Relaxed point defects in DyHf4N6 (C2/m)

Each is one defect in a periodic cell, named by the atoms that it adds and removes. Nearby atoms may have rearranged, and its site needn't be the most stable one. Unless it was free, the lattice is the bulk crystal's, which may come from another functional.

One N vacancy (Dy6Hf24N35), relaxed in r2SCAN:
65
Lattice="3.7222 0 -10.4414 -4.6387 -4.9028 -10.4406 -9.2773 0 -20.8812" pbc="T T T"
N -8.307 -3.094 -35.207
Hf -10.19 -3.333 -33.939
N -6.551 -3.087 -32.655
Hf -5.611 -1.732 -31.392
Hf -8.372 -3.263 -31.319
N -10.175 -3.09 -29.975
N -7.381 -1.828 -29.993
Dy -6.427 0 -28.753
Hf -6.484 -3.327 -28.705
Hf -12.017 -3.273 -28.631
N -8.374 -3.078 -27.441
N -5.592 -1.821 -27.437
Hf -10.191 -3.255 -26.084
Hf -4.646 -3.263 -26.08
Hf -7.398 -1.634 -26.126
N -6.455 -3.092 -24.762
N -9.237 -1.81 -24.768
N -3.668 -1.809 -24.766
N -6.492 0 -24.797
Hf -8.315 -3.333 -23.538
Hf -2.783 -3.337 -23.51
Hf -5.551 -1.569 -23.498
Dy -2.765 0 -23.481
N -4.686 -3.078 -22.213
N -7.481 -1.826 -22.211
N -1.912 -1.816 -22.214
N -4.645 0 -22.195
Hf -0.973 -3.17 -20.952
Hf -6.512 -3.248 -20.88
Hf -3.733 -1.64 -20.878
N -2.743 -3.074 -19.552
N -2.798 0 -19.589
N -8.297 -3.047 -19.543
N -5.536 -1.813 -19.534
Hf -4.583 -3.335 -18.307
Hf -1.845 -1.576 -18.264
Dy -4.628 0 -18.253
Hf -7.378 -1.63 -18.191
N -6.539 -3.09 -16.979
N -0.954 -3.082 -16.997
N -3.735 -1.825 -17
N -6.483 0 -16.967
N -0.918 0 -16.983
Hf -2.76 -3.268 -15.685
Hf -5.552 -1.648 -15.643
Hf -0.008 -1.64 -15.64
N -4.636 0 -14.363
N 0.925 0 -14.357
N -4.598 -3.093 -14.327
N -1.816 -1.811 -14.321
Hf -3.677 -1.57 -13.097
Hf 1.855 -1.566 -13.069
Dy -0.915 0 -13.029
N -2.843 -3.076 -11.77
N -0.047 -1.825 -11.773
N -2.768 0 -11.728
N 2.819 0 -11.726
Hf -1.873 -1.655 -10.44
N -3.658 -1.856 -9.102
N -0.925 0 -9.131
Hf 0.056 -1.568 -7.866
Dy -2.764 0 -7.811
N 1 0 -6.561
N -1.9 -1.813 -6.538
Dy 0.924 0 -2.617
